Relaxed structures from a DFT study of these cases:
- HfCl4 adsorbed on a full inhibitor layer of trichloro(propyl)silane (bound by Si(nPr)Cl3 → SiC3H7Cl* + 2 Cl*; 1.3 per nm²) on bare Ru(0001)
- the reaction HfCl4 → HfCl3* + Cl* at a full inhibitor layer of trichloro(propyl)silane (bound by Si(nPr)Cl3 → SiC3H7Cl* + 2 Cl*; 1.3 per nm²) on bare Ru(0001)
- HfCl4 adsorbed on a full inhibitor layer of trichloro(propyl)silane (bound by Si(nPr)Cl3 → SiC3H7Cl* + 2 Cl*; 1.3 per nm²), less one molecule per cell, on bare Ru(0001)
- the reaction HfCl4 → HfCl3* + Cl* at a full inhibitor layer of trichloro(propyl)silane (bound by Si(nPr)Cl3 → SiC3H7Cl* + 2 Cl*; 1.3 per nm²), less one molecule per cell, on bare Ru(0001)

They can include metastable forms and reference structures, such as a clean host or a free molecule. Learned potentials proposed many of the starting structures, and made any amorphous part.

A slab (C6Cl10H14HfRu100Si2), relaxed in r2SCAN+rVV10 with the first 50 atoms held:
133
Lattice="13.485 0 0 -6.7425 11.6784 0 0 0 25" pbc="T T F"
Ru 0 1.557 6
Ru 2.697 1.557 6
Ru 5.394 1.557 6
Ru 8.091 1.557 6
Ru 10.788 1.557 6
Ru -1.349 3.893 6
Ru 1.348 3.893 6
Ru 4.045 3.893 6
Ru 6.742 3.893 6
Ru 9.439 3.893 6
Ru -2.697 6.229 6
Ru 0 6.229 6
Ru 2.697 6.229 6
Ru 5.394 6.229 6
Ru 8.091 6.229 6
Ru -4.046 8.564 6
Ru -1.349 8.564 6
Ru 1.348 8.564 6
Ru 4.045 8.564 6
Ru 6.742 8.564 6
Ru -5.394 10.9 6
Ru -2.697 10.9 6
Ru 0 10.9 6
Ru 2.697 10.9 6
Ru 5.394 10.9 6
Ru 1.348 0.779 8.126
Ru 4.045 0.779 8.126
Ru 6.742 0.779 8.126
Ru 9.439 0.779 8.126
Ru 12.136 0.779 8.126
Ru 0 3.114 8.126
Ru 2.697 3.114 8.126
Ru 5.394 3.114 8.126
Ru 8.091 3.114 8.126
Ru 10.788 3.114 8.126
Ru -1.349 5.45 8.126
Ru 1.348 5.45 8.126
Ru 4.045 5.45 8.126
Ru 6.742 5.45 8.126
Ru 9.439 5.45 8.126
Ru -2.697 7.786 8.126
Ru 0 7.786 8.126
Ru 2.697 7.786 8.126
Ru 5.394 7.786 8.126
Ru 8.091 7.786 8.126
Ru -4.046 10.121 8.126
Ru -1.349 10.121 8.126
Ru 1.348 10.121 8.126
Ru 4.045 10.121 8.126
Ru 6.742 10.121 8.126
Ru 0.01 1.558 10.239
Ru -1.356 3.897 10.239
Ru 1.355 3.905 10.245
Ru 6.752 3.898 10.23
Ru 9.447 3.891 10.247
Ru 0.01 6.229 10.23
Ru 8.098 6.23 10.222
Ru 4.034 8.561 10.239
Ru 6.735 8.569 10.245
Ru -5.391 10.899 10.234
Ru -0.012 10.912 10.232
Ru 5.39 10.896 10.225
Ru 10.778 1.541 10.26
Ru 2.709 1.565 10.281
Ru 5.381 1.565 10.264
Ru 8.095 1.55 10.268
Ru 4.044 3.884 10.298
Ru -2.694 6.227 10.255
Ru 2.704 6.214 10.267
Ru 5.379 6.215 10.261
Ru -4.032 8.564 10.26
Ru -1.339 8.561 10.26
Ru 1.364 8.557 10.251
Ru -2.7 10.899 10.254
Ru 2.7 10.894 10.254
Ru 1.354 0.73 12.283
Ru 6.749 0.752 12.272
Ru 12.13 0.792 12.273
Ru -0.033 3.137 12.279
Ru 5.46 3.109 12.35
Ru 8.101 3.144 12.289
Ru 10.797 3.105 12.306
Ru 9.435 5.44 12.317
Ru -1.305 5.465 12.317
Ru 1.31 5.481 12.294
Ru 6.768 5.486 12.283
Ru -2.686 7.815 12.35
Ru 0.034 7.79 12.294
Ru 2.678 7.781 12.303
Ru 5.407 7.794 12.296
Ru 8.084 7.768 12.269
Ru -4.073 10.127 12.293
Ru -1.315 10.104 12.278
Ru 1.297 10.078 12.321
Ru 4.072 10.097 12.323
Ru 6.729 10.134 12.292
Ru 4.078 0.762 12.36
Ru 9.417 0.767 12.359
Ru 2.63 3.095 12.374
Ru 4.021 5.463 12.368
Cl 12.12 2.254 14.228
Si -2.686 5.794 14.201
Cl 6.81 7.081 14.23
Si 2.694 10.165 14.216
Cl -5.465 10.849 14.244
Cl 6.792 3.061 14.488
Cl 1.841 2.94 14.735
Cl 4.359 0.582 14.788
Hf 4.248 3.091 14.816
Cl 3.95 5.566 14.826
Cl -2.738 7.982 14.816
Cl 9.267 0.611 14.875
H 0.901 8.004 15.369
H 0.034 10.338 15.515
H -0.336 4.872 15.683
H 3.351 8.397 15.729
H 10.739 4.01 15.847
C 2.629 9.214 15.839
C -2.476 5.069 15.919
C 1.239 8.662 16.182
C -1.042 5.228 16.442
C 0.206 9.751 16.424
H -3.198 5.542 16.594
H -0.825 6.292 16.582
H 2.996 9.864 16.64
H -0.755 9.33 16.726
H 1.33 8.025 17.069
Cl 4.548 3.104 17.162
H 0.534 10.442 17.205
H -0.98 3.399 17.6
C -0.815 4.47 17.743
H 0.207 4.606 18.102
H -1.497 4.812 18.524

A slab (C6Cl6H14Ru100Si2), relaxed in r2SCAN+rVV10 with the first 50 atoms held:
128
Lattice="13.485 0 0 -6.7425 11.6784 0 0 0 27.5" pbc="T T F"
Ru 0 1.557 6
Ru 2.697 1.557 6
Ru 5.394 1.557 6
Ru 8.091 1.557 6
Ru 10.788 1.557 6
Ru -1.349 3.893 6
Ru 1.348 3.893 6
Ru 4.045 3.893 6
Ru 6.742 3.893 6
Ru 9.439 3.893 6
Ru -2.697 6.229 6
Ru 0 6.229 6
Ru 2.697 6.229 6
Ru 5.394 6.229 6
Ru 8.091 6.229 6
Ru -4.046 8.564 6
Ru -1.349 8.564 6
Ru 1.348 8.564 6
Ru 4.045 8.564 6
Ru 6.742 8.564 6
Ru -5.394 10.9 6
Ru -2.697 10.9 6
Ru 0 10.9 6
Ru 2.697 10.9 6
Ru 5.394 10.9 6
Ru 1.348 0.779 8.126
Ru 4.045 0.779 8.126
Ru 6.742 0.779 8.126
Ru 9.439 0.779 8.126
Ru 12.136 0.779 8.126
Ru 0 3.114 8.126
Ru 2.697 3.114 8.126
Ru 5.394 3.114 8.126
Ru 8.091 3.114 8.126
Ru 10.788 3.114 8.126
Ru -1.349 5.45 8.126
Ru 1.348 5.45 8.126
Ru 4.045 5.45 8.126
Ru 6.742 5.45 8.126
Ru 9.439 5.45 8.126
Ru -2.697 7.786 8.126
Ru 0 7.786 8.126
Ru 2.697 7.786 8.126
Ru 5.394 7.786 8.126
Ru 8.091 7.786 8.126
Ru -4.046 10.121 8.126
Ru -1.349 10.121 8.126
Ru 1.348 10.121 8.126
Ru 4.045 10.121 8.126
Ru 6.742 10.121 8.126
Ru -1.345 3.901 10.238
Ru 1.352 3.901 10.246
Ru 9.438 3.889 10.238
Ru 0.003 6.231 10.235
Ru 8.092 6.223 10.23
Ru 4.033 8.563 10.249
Ru -5.386 10.9 10.237
Ru -0.012 10.906 10.225
Ru 5.394 10.897 10.231
Ru 8.092 1.549 10.266
Ru 10.783 1.541 10.264
Ru 0.015 1.561 10.25
Ru 2.7 1.558 10.255
Ru 5.391 1.56 10.262
Ru 4.058 3.889 10.255
Ru 6.745 3.888 10.261
Ru -2.695 6.225 10.258
Ru 2.7 6.226 10.256
Ru 5.391 6.225 10.255
Ru -4.037 8.56 10.274
Ru -1.34 8.56 10.261
Ru 1.36 8.56 10.252
Ru 6.734 8.571 10.253
Ru -2.695 10.897 10.252
Ru 2.696 10.899 10.259
Ru 1.372 0.754 12.304
Ru 4.087 0.786 12.291
Ru 6.715 0.785 12.297
Ru 12.139 0.794 12.281
Ru -0.015 3.113 12.299
Ru 2.717 3.117 12.307
Ru 5.427 3.083 12.303
Ru 8.075 3.132 12.294
Ru 10.804 3.11 12.305
Ru 4.025 5.431 12.306
Ru 6.752 5.448 12.323
Ru 9.421 5.42 12.321
Ru -1.323 5.462 12.323
Ru 1.348 5.452 12.311
Ru 0.024 7.8 12.301
Ru 2.692 7.803 12.314
Ru 5.396 7.794 12.31
Ru 8.07 7.759 12.283
Ru -4.052 10.136 12.308
Ru -1.324 10.139 12.291
Ru 1.285 10.104 12.323
Ru 4.084 10.111 12.327
Ru 6.743 10.144 12.305
Ru 9.409 0.8 12.365
Ru -2.687 7.814 12.357
Cl -1.237 2.272 14.241
Cl 2.699 4.645 14.249
Si -2.705 5.726 14.212
Cl 6.721 7.028 14.25
Si 2.67 10.368 14.19
Cl -5.405 10.898 14.255
H 2.795 7.62 14.626
Cl 9.272 0.798 14.894
Cl -2.727 7.887 14.852
H 0.363 8.327 14.946
H 0.665 6.653 15.438
C 2.392 7.962 15.612
H 10.389 3.875 15.71
C 0.899 7.694 15.666
C 2.741 9.435 15.825
C -2.809 4.915 15.902
H -0.689 4.591 16.143
H 3.759 9.56 16.208
H 2.921 7.331 16.332
H 9.84 5.38 16.438
H 2.062 9.902 16.544
C -1.528 4.97 16.737
H 0.497 7.93 16.655
H -1.292 6.011 16.975
H 11.632 3.107 17.793
C -1.654 4.157 18.02
H -0.739 4.205 18.613
H -2.476 4.525 18.637

A slab (C6Cl10H14HfRu100Si2), relaxed in r2SCAN+rVV10 with the first 50 atoms held:
133
Lattice="13.485 0 0 -6.7425 11.6784 0 0 0 25" pbc="T T F"
Ru 0 1.557 6
Ru 2.697 1.557 6
Ru 5.394 1.557 6
Ru 8.091 1.557 6
Ru 10.788 1.557 6
Ru -1.349 3.893 6
Ru 1.348 3.893 6
Ru 4.045 3.893 6
Ru 6.742 3.893 6
Ru 9.439 3.893 6
Ru -2.697 6.229 6
Ru 0 6.229 6
Ru 2.697 6.229 6
Ru 5.394 6.229 6
Ru 8.091 6.229 6
Ru -4.046 8.564 6
Ru -1.349 8.564 6
Ru 1.348 8.564 6
Ru 4.045 8.564 6
Ru 6.742 8.564 6
Ru -5.394 10.9 6
Ru -2.697 10.9 6
Ru 0 10.9 6
Ru 2.697 10.9 6
Ru 5.394 10.9 6
Ru 1.348 0.779 8.126
Ru 4.045 0.779 8.126
Ru 6.742 0.779 8.126
Ru 9.439 0.779 8.126
Ru 12.136 0.779 8.126
Ru 0 3.114 8.126
Ru 2.697 3.114 8.126
Ru 5.394 3.114 8.126
Ru 8.091 3.114 8.126
Ru 10.788 3.114 8.126
Ru -1.349 5.45 8.126
Ru 1.348 5.45 8.126
Ru 4.045 5.45 8.126
Ru 6.742 5.45 8.126
Ru 9.439 5.45 8.126
Ru -2.697 7.786 8.126
Ru 0 7.786 8.126
Ru 2.697 7.786 8.126
Ru 5.394 7.786 8.126
Ru 8.091 7.786 8.126
Ru -4.046 10.121 8.126
Ru -1.349 10.121 8.126
Ru 1.348 10.121 8.126
Ru 4.045 10.121 8.126
Ru 6.742 10.121 8.126
Ru 10.786 1.536 10.23
Ru 0.001 1.561 10.236
Ru -1.349 3.9 10.243
Ru 1.339 3.899 10.246
Ru 4.053 3.895 10.245
Ru 9.442 3.905 10.243
Ru 8.096 6.225 10.23
Ru -1.352 8.563 10.249
Ru 4.031 8.56 10.25
Ru 6.738 8.568 10.241
Ru -5.386 10.904 10.237
Ru -0.002 10.91 10.197
Ru 5.397 10.89 10.228
Ru 2.705 1.547 10.26
Ru 5.387 1.548 10.265
Ru 8.106 1.552 10.269
Ru 6.745 3.899 10.256
Ru -2.7 6.231 10.269
Ru 0.001 6.238 10.265
Ru 2.698 6.224 10.26
Ru 5.392 6.227 10.251
Ru -4.027 8.562 10.276
Ru 1.35 8.566 10.257
Ru -2.696 10.9 10.266
Ru 2.699 10.892 10.255
Ru 1.318 0.794 12.279
Ru 6.744 0.78 12.303
Ru 12.153 0.786 12.29
Ru -0.022 3.078 12.288
Ru 2.705 3.142 12.271
Ru 5.426 3.111 12.289
Ru 8.085 3.122 12.316
Ru 10.772 3.1 12.272
Ru -1.319 5.439 12.336
Ru 4.03 5.442 12.302
Ru 9.46 5.442 12.335
Ru 1.37 5.461 12.297
Ru 6.752 5.475 12.3
Ru 0.023 7.831 12.302
Ru 2.689 7.803 12.313
Ru 5.399 7.79 12.307
Ru 8.091 7.754 12.277
Ru -4.116 10.112 12.319
Ru -1.291 10.126 12.301
Ru 1.294 10.107 12.337
Ru 4.083 10.092 12.314
Ru 6.718 10.123 12.275
Ru 4.024 0.796 12.366
Ru 9.471 0.778 12.357
Ru -2.681 7.797 12.377
Cl 0.006 1.532 14.249
Cl 6.751 2.397 14.221
Si 10.381 4.323 14.223
Cl 2.73 4.63 14.24
Cl 6.701 6.979 14.245
Si 2.709 10.257 14.212
Cl -4.871 10.094 14.649
Hf -2.329 10.305 14.654
Cl 3.828 1.035 14.805
Cl -1.049 5.059 14.806
H 2.599 7.409 14.762
Cl 9.597 0.66 14.897
Cl -2.534 7.866 14.865
H 1.021 8.004 15.266
C 2.063 7.907 15.597
H 8.717 3.52 15.774
C 2.655 9.294 15.819
C 9.673 4.029 15.933
H 8.882 6.02 16.221
H 3.682 9.223 16.197
Cl -0.689 10.478 16.337
H 10.329 3.316 16.447
H 1.66 6.05 16.645
H 2.07 9.856 16.552
C 9.467 5.286 16.784
C 2.134 7.015 16.828
H -3.051 5.757 16.983
H 3.169 6.836 17.126
H 1.618 7.493 17.665
H 7.774 4.542 17.916
C 8.765 4.965 18.098
H 9.335 4.238 18.68
H 8.642 5.862 18.707

A slab (C3Cl7H7HfRu100Si), relaxed in r2SCAN+rVV10 with the first 50 atoms held:
119
Lattice="13.485 0 0 -6.7425 11.6784 0 0 0 25" pbc="T T F"
Ru 0 1.557 6
Ru 2.697 1.557 6
Ru 5.394 1.557 6
Ru 8.091 1.557 6
Ru 10.788 1.557 6
Ru -1.349 3.893 6
Ru 1.348 3.893 6
Ru 4.045 3.893 6
Ru 6.742 3.893 6
Ru 9.439 3.893 6
Ru -2.697 6.229 6
Ru 0 6.229 6
Ru 2.697 6.229 6
Ru 5.394 6.229 6
Ru 8.091 6.229 6
Ru -4.046 8.564 6
Ru -1.349 8.564 6
Ru 1.348 8.564 6
Ru 4.045 8.564 6
Ru 6.742 8.564 6
Ru -5.394 10.9 6
Ru -2.697 10.9 6
Ru 0 10.9 6
Ru 2.697 10.9 6
Ru 5.394 10.9 6
Ru 1.348 0.779 8.126
Ru 4.045 0.779 8.126
Ru 6.742 0.779 8.126
Ru 9.439 0.779 8.126
Ru 12.136 0.779 8.126
Ru 0 3.114 8.126
Ru 2.697 3.114 8.126
Ru 5.394 3.114 8.126
Ru 8.091 3.114 8.126
Ru 10.788 3.114 8.126
Ru -1.349 5.45 8.126
Ru 1.348 5.45 8.126
Ru 4.045 5.45 8.126
Ru 6.742 5.45 8.126
Ru 9.439 5.45 8.126
Ru -2.697 7.786 8.126
Ru 0 7.786 8.126
Ru 2.697 7.786 8.126
Ru 5.394 7.786 8.126
Ru 8.091 7.786 8.126
Ru -4.046 10.121 8.126
Ru -1.349 10.121 8.126
Ru 1.348 10.121 8.126
Ru 4.045 10.121 8.126
Ru 6.742 10.121 8.126
Ru 0.01 1.559 10.245
Ru 5.388 1.554 10.235
Ru 6.758 3.905 10.21
Ru 1.359 8.557 10.243
Ru 4.036 8.559 10.24
Ru -5.394 10.896 10.232
Ru -0.013 10.902 10.218
Ru 5.39 10.893 10.245
Ru 2.705 1.565 10.28
Ru 8.09 1.556 10.27
Ru 10.779 1.552 10.264
Ru -1.354 3.901 10.254
Ru 1.354 3.906 10.253
Ru 4.039 3.898 10.256
Ru 9.441 3.896 10.253
Ru -2.696 6.231 10.255
Ru 0.003 6.225 10.263
Ru 2.694 6.217 10.271
Ru 5.392 6.222 10.263
Ru 8.099 6.234 10.263
Ru -4.042 8.561 10.255
Ru -1.347 8.566 10.252
Ru 6.737 8.563 10.259
Ru -2.703 10.891 10.261
Ru 2.7 10.894 10.258
Ru 1.358 0.738 12.29
Ru 4.085 0.771 12.338
Ru 6.741 0.794 12.289
Ru 12.132 0.802 12.287
Ru -0.024 3.134 12.29
Ru 5.46 3.114 12.255
Ru 8.078 3.14 12.294
Ru 10.8 3.131 12.311
Ru -1.354 5.491 12.297
Ru 1.318 5.476 12.301
Ru 6.767 5.456 12.301
Ru 9.443 5.461 12.305
Ru 8.1 7.747 12.294
Ru -2.691 7.776 12.302
Ru 0.003 7.787 12.312
Ru 2.68 7.785 12.313
Ru 5.409 7.804 12.289
Ru -4.053 10.101 12.316
Ru -1.341 10.083 12.289
Ru 1.289 10.1 12.305
Ru 6.736 10.106 12.325
Ru 9.412 0.793 12.36
Ru 2.655 3.119 12.353
Ru 4.075 5.473 12.36
Ru 4.076 10.086 12.351
Cl -1.304 2.353 14.232
Si 2.627 10.333 14.206
Cl -5.422 10.894 14.242
Hf 4.765 3.086 14.676
H 2.556 7.57 14.75
Cl 4.548 0.583 14.762
Cl 2.29 3.123 14.798
Cl 4.566 5.588 14.787
Cl 9.259 0.77 14.863
H 0.156 8.359 14.88
H 0.368 6.726 15.536
C 0.629 7.776 15.685
C 2.133 7.978 15.693
C 2.554 9.44 15.86
Cl 6.564 3.076 16.186
H 3.552 9.522 16.305
H 2.59 7.364 16.475
H 1.865 9.979 16.518
H 0.179 8.111 16.623

A slab (C3Cl3H7Ru100Si), relaxed in r2SCAN+rVV10 with the first 50 atoms held:
114
Lattice="13.485 0 0 -6.7425 11.6784 0 0 0 25" pbc="T T F"
Ru 0 1.557 6
Ru 2.697 1.557 6
Ru 5.394 1.557 6
Ru 8.091 1.557 6
Ru 10.788 1.557 6
Ru -1.349 3.893 6
Ru 1.348 3.893 6
Ru 4.045 3.893 6
Ru 6.742 3.893 6
Ru 9.439 3.893 6
Ru -2.697 6.229 6
Ru 0 6.229 6
Ru 2.697 6.229 6
Ru 5.394 6.229 6
Ru 8.091 6.229 6
Ru -4.046 8.564 6
Ru -1.349 8.564 6
Ru 1.348 8.564 6
Ru 4.045 8.564 6
Ru 6.742 8.564 6
Ru -5.394 10.9 6
Ru -2.697 10.9 6
Ru 0 10.9 6
Ru 2.697 10.9 6
Ru 5.394 10.9 6
Ru 1.348 0.779 8.126
Ru 4.045 0.779 8.126
Ru 6.742 0.779 8.126
Ru 9.439 0.779 8.126
Ru 12.136 0.779 8.126
Ru 0 3.114 8.126
Ru 2.697 3.114 8.126
Ru 5.394 3.114 8.126
Ru 8.091 3.114 8.126
Ru 10.788 3.114 8.126
Ru -1.349 5.45 8.126
Ru 1.348 5.45 8.126
Ru 4.045 5.45 8.126
Ru 6.742 5.45 8.126
Ru 9.439 5.45 8.126
Ru -2.697 7.786 8.126
Ru 0 7.786 8.126
Ru 2.697 7.786 8.126
Ru 5.394 7.786 8.126
Ru 8.091 7.786 8.126
Ru -4.046 10.121 8.126
Ru -1.349 10.121 8.126
Ru 1.348 10.121 8.126
Ru 4.045 10.121 8.126
Ru 6.742 10.121 8.126
Ru -1.346 8.563 10.245
Ru 1.356 8.557 10.241
Ru 4.039 8.559 10.243
Ru -5.389 10.899 10.232
Ru -0.013 10.905 10.221
Ru 5.395 10.895 10.243
Ru 0.013 1.563 10.254
Ru 2.697 1.566 10.252
Ru 5.393 1.56 10.259
Ru 8.087 1.556 10.262
Ru 10.779 1.552 10.264
Ru -1.348 3.901 10.253
Ru 1.357 3.903 10.25
Ru 4.048 3.895 10.259
Ru 6.744 3.893 10.258
Ru 9.433 3.896 10.254
Ru -2.699 6.229 10.255
Ru 0 6.224 10.255
Ru 2.694 6.218 10.259
Ru 5.394 6.226 10.254
Ru 8.093 6.227 10.258
Ru -4.04 8.564 10.257
Ru 6.739 8.562 10.254
Ru -2.7 10.892 10.256
Ru 2.696 10.894 10.259
Ru 1.378 0.765 12.309
Ru 4.08 0.798 12.292
Ru 6.711 0.784 12.296
Ru 12.131 0.802 12.287
Ru 0.007 3.129 12.313
Ru 2.714 3.126 12.302
Ru 5.393 3.112 12.308
Ru 8.068 3.138 12.297
Ru 10.803 3.13 12.31
Ru 4.056 5.445 12.303
Ru -1.354 5.49 12.298
Ru 1.352 5.455 12.303
Ru 6.736 5.454 12.309
Ru 9.435 5.464 12.306
Ru 8.093 7.741 12.296
Ru -2.686 7.779 12.301
Ru -0.002 7.784 12.31
Ru 2.701 7.761 12.32
Ru 5.4 7.785 12.3
Ru -4.038 10.113 12.328
Ru -1.342 10.113 12.297
Ru 1.287 10.095 12.315
Ru 4.085 10.088 12.339
Ru 6.74 10.106 12.324
Ru 9.408 0.792 12.363
Cl -1.296 2.354 14.233
Si 2.65 10.308 14.202
Cl -5.404 10.907 14.241
H 2.761 7.544 14.67
Cl 9.275 0.739 14.88
H 0.316 8.218 14.983
H 0.658 6.556 15.49
C 2.358 7.9 15.648
C 0.869 7.605 15.709
C 2.689 9.382 15.841
H 3.697 9.52 16.246
H 2.894 7.292 16.383
H 1.993 9.854 16.541
H 0.468 7.838 16.698

A slab (C3Cl7H7HfRu100Si), relaxed in r2SCAN+rVV10 with the first 50 atoms held:
119
Lattice="13.485 0 0 -6.7425 11.6784 0 0 0 25" pbc="T T F"
Ru 0 1.557 6
Ru 2.697 1.557 6
Ru 5.394 1.557 6
Ru 8.091 1.557 6
Ru 10.788 1.557 6
Ru -1.349 3.893 6
Ru 1.348 3.893 6
Ru 4.045 3.893 6
Ru 6.742 3.893 6
Ru 9.439 3.893 6
Ru -2.697 6.229 6
Ru 0 6.229 6
Ru 2.697 6.229 6
Ru 5.394 6.229 6
Ru 8.091 6.229 6
Ru -4.046 8.564 6
Ru -1.349 8.564 6
Ru 1.348 8.564 6
Ru 4.045 8.564 6
Ru 6.742 8.564 6
Ru -5.394 10.9 6
Ru -2.697 10.9 6
Ru 0 10.9 6
Ru 2.697 10.9 6
Ru 5.394 10.9 6
Ru 1.348 0.779 8.126
Ru 4.045 0.779 8.126
Ru 6.742 0.779 8.126
Ru 9.439 0.779 8.126
Ru 12.136 0.779 8.126
Ru 0 3.114 8.126
Ru 2.697 3.114 8.126
Ru 5.394 3.114 8.126
Ru 8.091 3.114 8.126
Ru 10.788 3.114 8.126
Ru -1.349 5.45 8.126
Ru 1.348 5.45 8.126
Ru 4.045 5.45 8.126
Ru 6.742 5.45 8.126
Ru 9.439 5.45 8.126
Ru -2.697 7.786 8.126
Ru 0 7.786 8.126
Ru 2.697 7.786 8.126
Ru 5.394 7.786 8.126
Ru 8.091 7.786 8.126
Ru -4.046 10.121 8.126
Ru -1.349 10.121 8.126
Ru 1.348 10.121 8.126
Ru 4.045 10.121 8.126
Ru 6.742 10.121 8.126
Ru -1.355 3.896 10.235
Ru 1.343 3.893 10.225
Ru 4.045 3.89 10.219
Ru 5.395 6.227 10.246
Ru -4.044 8.567 10.238
Ru 4.037 8.553 10.248
Ru -0.009 10.908 10.217
Ru 5.399 10.905 10.217
Ru 8.088 1.546 10.27
Ru 10.785 1.546 10.281
Ru 0.011 1.567 10.271
Ru 2.703 1.555 10.269
Ru 5.386 1.557 10.275
Ru 6.752 3.892 10.259
Ru 9.434 3.885 10.252
Ru -2.687 6.23 10.264
Ru -0.006 6.228 10.261
Ru 2.691 6.219 10.258
Ru 8.094 6.23 10.261
Ru -1.34 8.562 10.256
Ru 1.359 8.558 10.254
Ru 6.736 8.555 10.26
Ru -5.378 10.902 10.251
Ru -2.712 10.905 10.265
Ru 2.693 10.892 10.253
Ru 12.135 0.748 12.276
Ru 6.75 0.773 12.288
Ru -0.003 3.139 12.32
Ru 5.405 3.139 12.306
Ru 8.108 3.108 12.291
Ru 10.794 3.13 12.312
Ru 2.675 3.15 12.295
Ru -1.341 5.441 12.324
Ru 4.043 5.439 12.32
Ru 6.75 5.437 12.315
Ru 9.418 5.425 12.277
Ru 1.379 5.459 12.293
Ru -2.691 7.788 12.315
Ru 0.014 7.782 12.311
Ru 2.697 7.773 12.312
Ru 5.39 7.809 12.294
Ru 8.096 7.787 12.32
Ru -4.048 10.085 12.309
Ru -1.298 10.113 12.276
Ru 1.283 10.1 12.328
Ru 4.112 10.076 12.343
Ru 6.701 10.098 12.268
Ru 1.293 0.744 12.368
Ru 4.097 0.75 12.383
Ru 9.433 0.791 12.368
Si 2.681 10.315 14.192
Cl -1.358 3.876 14.262
Cl 5.444 4.703 14.263
Cl -4.034 8.561 14.255
Hf 2.532 2.147 14.605
H 2.76 7.532 14.715
Cl 0.743 0.526 14.806
H 0.301 8.212 14.825
Cl 4.462 0.731 14.888
Cl 9.507 0.761 14.888
H 0.603 6.567 15.428
C 0.8 7.625 15.614
C 2.291 7.914 15.65
C 2.626 9.397 15.837
Cl 2.28 3.821 16.223
H 3.613 9.529 16.295
H 2.762 7.32 16.439
H 1.902 9.888 16.494
H 0.323 7.9 16.559

A slab (C3Cl7H7HfRu100Si), relaxed in r2SCAN+rVV10 with the first 50 atoms held:
119
Lattice="13.485 0 0 -6.7425 11.6784 0 0 0 25" pbc="T T F"
Ru 0 1.557 6
Ru 2.697 1.557 6
Ru 5.394 1.557 6
Ru 8.091 1.557 6
Ru 10.788 1.557 6
Ru -1.349 3.893 6
Ru 1.348 3.893 6
Ru 4.045 3.893 6
Ru 6.742 3.893 6
Ru 9.439 3.893 6
Ru -2.697 6.229 6
Ru 0 6.229 6
Ru 2.697 6.229 6
Ru 5.394 6.229 6
Ru 8.091 6.229 6
Ru -4.046 8.564 6
Ru -1.349 8.564 6
Ru 1.348 8.564 6
Ru 4.045 8.564 6
Ru 6.742 8.564 6
Ru -5.394 10.9 6
Ru -2.697 10.9 6
Ru 0 10.9 6
Ru 2.697 10.9 6
Ru 5.394 10.9 6
Ru 1.348 0.779 8.126
Ru 4.045 0.779 8.126
Ru 6.742 0.779 8.126
Ru 9.439 0.779 8.126
Ru 12.136 0.779 8.126
Ru 0 3.114 8.126
Ru 2.697 3.114 8.126
Ru 5.394 3.114 8.126
Ru 8.091 3.114 8.126
Ru 10.788 3.114 8.126
Ru -1.349 5.45 8.126
Ru 1.348 5.45 8.126
Ru 4.045 5.45 8.126
Ru 6.742 5.45 8.126
Ru 9.439 5.45 8.126
Ru -2.697 7.786 8.126
Ru 0 7.786 8.126
Ru 2.697 7.786 8.126
Ru 5.394 7.786 8.126
Ru 8.091 7.786 8.126
Ru -4.046 10.121 8.126
Ru -1.349 10.121 8.126
Ru 1.348 10.121 8.126
Ru 4.045 10.121 8.126
Ru 6.742 10.121 8.126
Ru -1.353 3.893 10.234
Ru 1.341 3.893 10.222
Ru 4.045 3.892 10.213
Ru 5.398 6.229 10.248
Ru -1.339 8.562 10.243
Ru 4.04 8.554 10.24
Ru -0.004 10.91 10.227
Ru 5.399 10.903 10.219
Ru 2.702 1.549 10.273
Ru 8.086 1.55 10.27
Ru 10.786 1.548 10.278
Ru 0.012 1.568 10.274
Ru 5.387 1.555 10.273
Ru 6.752 3.893 10.256
Ru 9.431 3.888 10.253
Ru -2.693 6.222 10.258
Ru -0.011 6.23 10.263
Ru 2.693 6.22 10.255
Ru 8.101 6.231 10.252
Ru -4.05 8.562 10.255
Ru 1.356 8.56 10.251
Ru 6.74 8.561 10.256
Ru -5.384 10.898 10.258
Ru -2.709 10.908 10.26
Ru 2.695 10.89 10.258
Ru 12.133 0.747 12.276
Ru 6.75 0.78 12.289
Ru -0.001 3.14 12.328
Ru 5.405 3.141 12.3
Ru 8.108 3.109 12.292
Ru 10.789 3.13 12.31
Ru 2.675 3.154 12.285
Ru -1.345 5.44 12.324
Ru 4.046 5.444 12.315
Ru 1.374 5.462 12.291
Ru 6.755 5.45 12.32
Ru 9.41 5.462 12.286
Ru -2.695 7.782 12.305
Ru 0.039 7.768 12.305
Ru 2.695 7.773 12.312
Ru 5.403 7.813 12.296
Ru 8.062 7.774 12.294
Ru -4.045 10.08 12.315
Ru -1.338 10.099 12.3
Ru 1.304 10.104 12.321
Ru 4.104 10.082 12.341
Ru 6.73 10.077 12.285
Ru 1.291 0.746 12.373
Ru 4.093 0.785 12.383
Ru 9.434 0.795 12.369
Cl -2.69 9.275 14.245
Si 2.687 10.318 14.198
Cl -1.369 3.87 14.261
Cl 5.443 4.71 14.262
Hf 2.485 2.219 14.616
H 2.732 7.526 14.735
Cl 0.773 0.521 14.815
Cl 9.494 0.764 14.894
Cl 4.487 0.926 14.896
H 0.298 8.285 14.863
H 0.55 6.632 15.466
C 0.783 7.684 15.647
C 2.282 7.927 15.671
C 2.662 9.401 15.843
Cl 2.179 3.935 16.179
H 3.669 9.509 16.26
H 2.742 7.327 16.462
H 1.975 9.907 16.528
H 0.324 7.977 16.596
